Relaxed point defects in ScNi (Pm-3m)

Each is one defect in a periodic cell, named by the atoms that it adds and removes. Nearby atoms may have rearranged, and its site needn't be the most stable one. Unless it was free, the lattice is the bulk crystal's, which may come from another functional.

One Sc vacancy (Ni27Sc26), relaxed in r2SCAN:
53
Lattice="9.4389 0 0 0 9.4389 0 0 0 9.4389" pbc="T T T"
Ni 0.038 0.038 0.038
Sc 3.078 0.004 0.004
Sc 0.004 3.077 0.004
Sc 3.148 3.147 0.003
Sc 6.288 3.123 0.007
Sc 3.123 6.288 0.007
Sc 6.257 6.257 0.008
Ni 4.76 1.503 1.502
Ni 7.903 1.536 1.536
Ni 7.911 4.747 1.524
Ni 1.503 4.76 1.502
Ni 1.537 7.903 1.536
Ni 4.748 7.911 1.524
Ni 1.565 1.565 1.565
Ni 4.721 4.72 1.572
Ni 7.856 7.855 1.663
Sc 0.004 0.004 3.077
Sc 3.148 0.003 3.147
Sc 6.288 0.007 3.123
Sc 0.003 3.147 3.147
Sc 3.137 3.137 3.137
Sc 6.304 3.137 3.137
Sc 0.007 6.288 3.123
Sc 3.138 6.304 3.137
Sc 6.289 6.288 3.16
Ni 7.911 1.524 4.747
Ni 4.721 1.572 4.72
Ni 1.573 4.72 4.72
Ni 4.719 4.719 4.719
Ni 7.869 4.718 4.717
Ni 1.524 7.911 4.747
Ni 4.718 7.869 4.717
Ni 7.893 7.893 4.672
Ni 1.503 1.503 4.76
Sc 3.123 0.007 6.288
Sc 6.257 0.008 6.257
Sc 0.007 3.123 6.288
Sc 3.138 3.137 6.304
Sc 6.289 3.16 6.288
Sc 0.008 6.257 6.257
Sc 3.161 6.288 6.288
Sc 6.322 6.321 6.321
Sc 9.367 9.367 6.563
Ni 1.537 1.536 7.903
Ni 4.748 1.524 7.911
Ni 7.856 1.663 7.855
Ni 1.524 4.747 7.911
Ni 4.718 4.718 7.869
Ni 7.893 4.673 7.893
Ni 1.663 7.855 7.855
Ni 4.673 7.893 7.893
Sc 9.367 6.563 9.367
Sc 6.563 9.367 9.367

One Ni vacancy (Ni26Sc27), relaxed in r2SCAN:
53
Lattice="9.4389 0 0 0 9.4389 0 0 0 9.4389" pbc="T T T"
Sc 0.013 0.013 0.013
Sc 3.133 0.013 0.013
Sc 0.013 3.133 0.013
Sc 3.133 3.133 0.013
Ni 4.785 1.573 1.573
Ni 7.8 1.573 1.573
Ni 4.714 4.714 1.573
Ni 7.872 4.714 1.573
Ni 1.573 4.785 1.573
Ni 1.573 7.8 1.573
Ni 4.714 7.872 1.573
Ni 7.872 7.872 1.573
Sc 0.013 0.013 3.133
Sc 3.133 0.013 3.133
Sc 0.013 3.133 3.133
Sc 3.133 3.133 3.133
Sc 6.293 6.293 3.147
Sc 6.293 3.15 3.15
Sc 3.15 6.293 3.15
Sc 9.435 6.293 3.15
Sc 6.293 9.435 3.15
Ni 4.714 1.573 4.714
Ni 7.872 1.573 4.714
Ni 1.573 4.714 4.714
Ni 4.706 4.706 4.706
Ni 7.879 4.706 4.706
Ni 1.573 7.872 4.714
Ni 4.706 7.879 4.706
Ni 7.879 7.879 4.706
Ni 1.573 1.573 4.785
Sc 6.293 3.147 6.293
Sc 3.15 3.15 6.293
Sc 9.435 3.15 6.293
Sc 3.147 6.293 6.293
Sc 6.293 6.293 6.293
Sc 9.438 6.293 6.293
Sc 3.15 9.435 6.293
Sc 6.293 9.438 6.293
Sc 9.435 9.435 6.293
Ni 1.573 1.573 7.8
Ni 4.714 1.573 7.872
Ni 7.872 1.573 7.872
Ni 1.573 4.714 7.872
Ni 4.706 4.706 7.879
Ni 7.879 4.706 7.879
Ni 1.573 7.872 7.872
Ni 4.706 7.879 7.879
Ni 7.879 7.879 7.879
Sc 6.293 3.15 9.435
Sc 3.15 6.293 9.435
Sc 6.293 6.293 9.438
Sc 9.435 6.293 9.435
Sc 6.293 9.435 9.435
